Relaxed surfaces of MgZn2P2 (P-3m1)

Miller indices refer to the conventional cell with roughly a = 3.9 Å, c = 6.5 Å. A slab's termination, or an adsorbate's site, needn't be the most stable one. Unless it was free, the lattice is the bulk crystal's, which may come from another functional.

A (10-11) slab (5 Mg, 10 P and 10 Zn atoms), relaxed in r2SCAN:
25
Lattice="3.9215 0 0 1.9608 7.3196 0 0 0 28.1537" pbc="T T F"
Zn 1.961 1.554 7.53
P 3.922 0.284 7.712
P 1.961 3.816 8.196
Mg 3.922 5.692 8.214
Zn 3.922 2.697 9.042
Zn 3.922 0.053 10.117
P 3.922 6.114 10.809
Mg 1.961 4.167 11.008
P 3.922 2.24 11.371
Zn 1.961 1.008 11.986
Zn 3.922 5.752 13.183
P 1.961 4.521 13.796
Mg 3.922 2.592 14.077
P 1.961 0.664 14.358
Zn 1.961 6.752 14.971
Zn 1.961 4.177 16.168
P 3.922 2.945 16.782
Mg 1.961 1.018 17.146
P 1.961 6.39 17.345
Zn 3.922 5.131 18.037
Zn 3.922 2.488 19.111
Mg 1.961 6.812 19.939
P 1.961 1.369 19.958
P 3.922 4.9 20.441
Zn 1.961 3.63 20.624

A (0001) slab (2 Mg, 4 P and 4 Zn atoms), relaxed in r2SCAN:
10
Lattice="3.9215 0 0 -1.9608 3.3962 0 0 0 25.5705" pbc="T T F"
Zn 1.961 1.132 7.442
P 0 2.264 7.824
Mg 0 0 9.547
P 1.961 1.132 11.124
Zn 0 2.264 11.926
Zn 1.961 1.132 13.645
P 0 2.264 14.447
Mg 0 0 16.024
P 1.961 1.132 17.746
Zn 0 2.264 18.129

A (20-21) slab (14 Mg, 28 P and 28 Zn atoms), relaxed in r2SCAN:
70
Lattice="7.8431 0 0 1.9608 13.4055 0 0 0 25.8188" pbc="T T F"
Zn 4.031 9.21 7.637
Zn 7.735 9.215 7.642
Mg 1.964 12.986 7.617
P 3.887 11.507 7.755
P 7.88 11.514 7.762
P 5.886 7.87 7.955
P 1.959 8.017 8.02
Zn 1.964 10.454 8.841
Zn 5.88 11.966 8.816
Mg 7.837 6.342 8.898
Mg 3.924 6.36 8.873
Zn 2.031 2.172 9.291
Zn 5.813 2.154 9.319
P 1.961 4.483 9.362
P 5.877 4.461 9.384
P 3.915 0.894 9.65
P 7.85 1.021 9.691
Zn 5.88 8.424 10.28
Zn 1.966 8.21 10.424
Zn 7.85 3.779 10.516
Mg 3.739 12.422 10.479
Mg 8.032 12.42 10.468
Zn 3.908 3.941 10.572
P 5.884 10.728 11.067
P 1.962 10.641 11.238
P 3.946 7.251 11.383
P 7.825 7.254 11.386
Zn 3.912 1.184 12.02
Zn 3.975 9.64 12.036
Zn 7.793 9.637 12.029
Mg 5.905 5.503 12.067
Zn 7.855 1.2 12.152
Mg 1.943 5.518 12.22
P 3.911 3.576 12.868
P 7.85 3.581 12.861
P 1.972 0.116 12.95
P 5.876 0.11 12.957
Mg 5.9 11.579 13.599
Zn 5.87 2.492 13.667
Zn 1.97 2.507 13.799
Zn 3.868 7.456 13.783
Zn 7.894 7.46 13.79
Mg 1.938 11.594 13.752
P 3.897 9.846 14.436
P 7.861 9.842 14.433
P 5.881 6.456 14.58
P 1.959 6.369 14.752
Zn 3.935 13.155 15.247
Mg 4.104 4.675 15.34
Zn 7.836 13.317 15.302
Mg 7.655 4.676 15.351
Zn 5.877 8.886 15.395
Zn 1.963 8.673 15.539
P 5.876 2.67 16.128
P 1.967 2.797 16.169
P 1.966 12.635 16.435
Zn 3.851 1.52 16.527
Zn 7.913 1.537 16.5
P 5.882 12.614 16.456
Mg 3.919 10.737 16.946
Mg 7.85 10.755 16.921
Zn 1.963 5.131 17.003
Zn 5.88 6.643 16.978
P 5.884 9.08 17.798
P 1.957 9.227 17.864
P 3.956 5.59 18.064
P 7.807 5.583 18.057
Mg 5.879 4.111 18.202
Zn 3.812 7.887 18.182
Zn 7.951 7.882 18.177

A (10-10) slab (10 Mg, 20 P and 20 Zn atoms), relaxed in r2SCAN:
50
Lattice="6.4841 0 0 0 7.8431 0 0 0 31.3008" pbc="T T F"
Mg 6.323 0.008 7.68
P 4.908 1.927 8.184
P 4.908 5.931 8.189
Zn 2.687 2.082 8.696
Zn 2.689 5.774 8.713
Zn 5.587 3.927 9.113
P 1.665 0.01 9.391
P 1.518 3.925 9.356
Zn 4.253 0.01 9.523
Mg 6.473 6.033 10.646
Mg 6.478 1.83 10.662
Zn 2.474 3.924 11.521
P 4.921 3.929 11.613
Zn 2.398 0.01 11.768
P 4.889 0.007 11.81
P 1.609 1.997 12.811
Zn 4.117 2.036 12.833
Zn 4.118 5.821 12.843
P 1.605 5.857 12.78
Mg 6.459 3.937 13.861
Mg 0.022 7.83 14.003
Zn 2.384 1.964 15.096
P 4.903 1.974 15.097
Zn 2.377 5.879 15.058
P 4.906 5.869 15.109
P 1.578 3.935 16.192
Zn 4.107 3.924 16.243
P 1.582 7.83 16.204
Zn 4.1 7.84 16.205
Mg 6.462 1.974 17.297
Mg 0.025 5.866 17.44
P 4.879 3.947 18.52
Zn 2.366 3.983 18.457
Zn 2.367 7.768 18.468
P 4.875 7.807 18.49
P 1.595 1.954 19.491
Zn 4.086 1.951 19.533
P 1.563 5.875 19.688
Zn 4.01 5.88 19.78
Mg 0.006 0.131 20.638
Mg 0.011 3.771 20.655
Zn 2.231 1.951 21.778
P 4.819 1.951 21.91
P 4.966 5.879 21.945
Zn 0.897 5.877 22.188
Zn 3.795 4.029 22.588
Zn 3.797 7.722 22.605
P 1.576 0.034 23.116
P 1.576 3.873 23.112
Mg 0.161 1.953 23.621
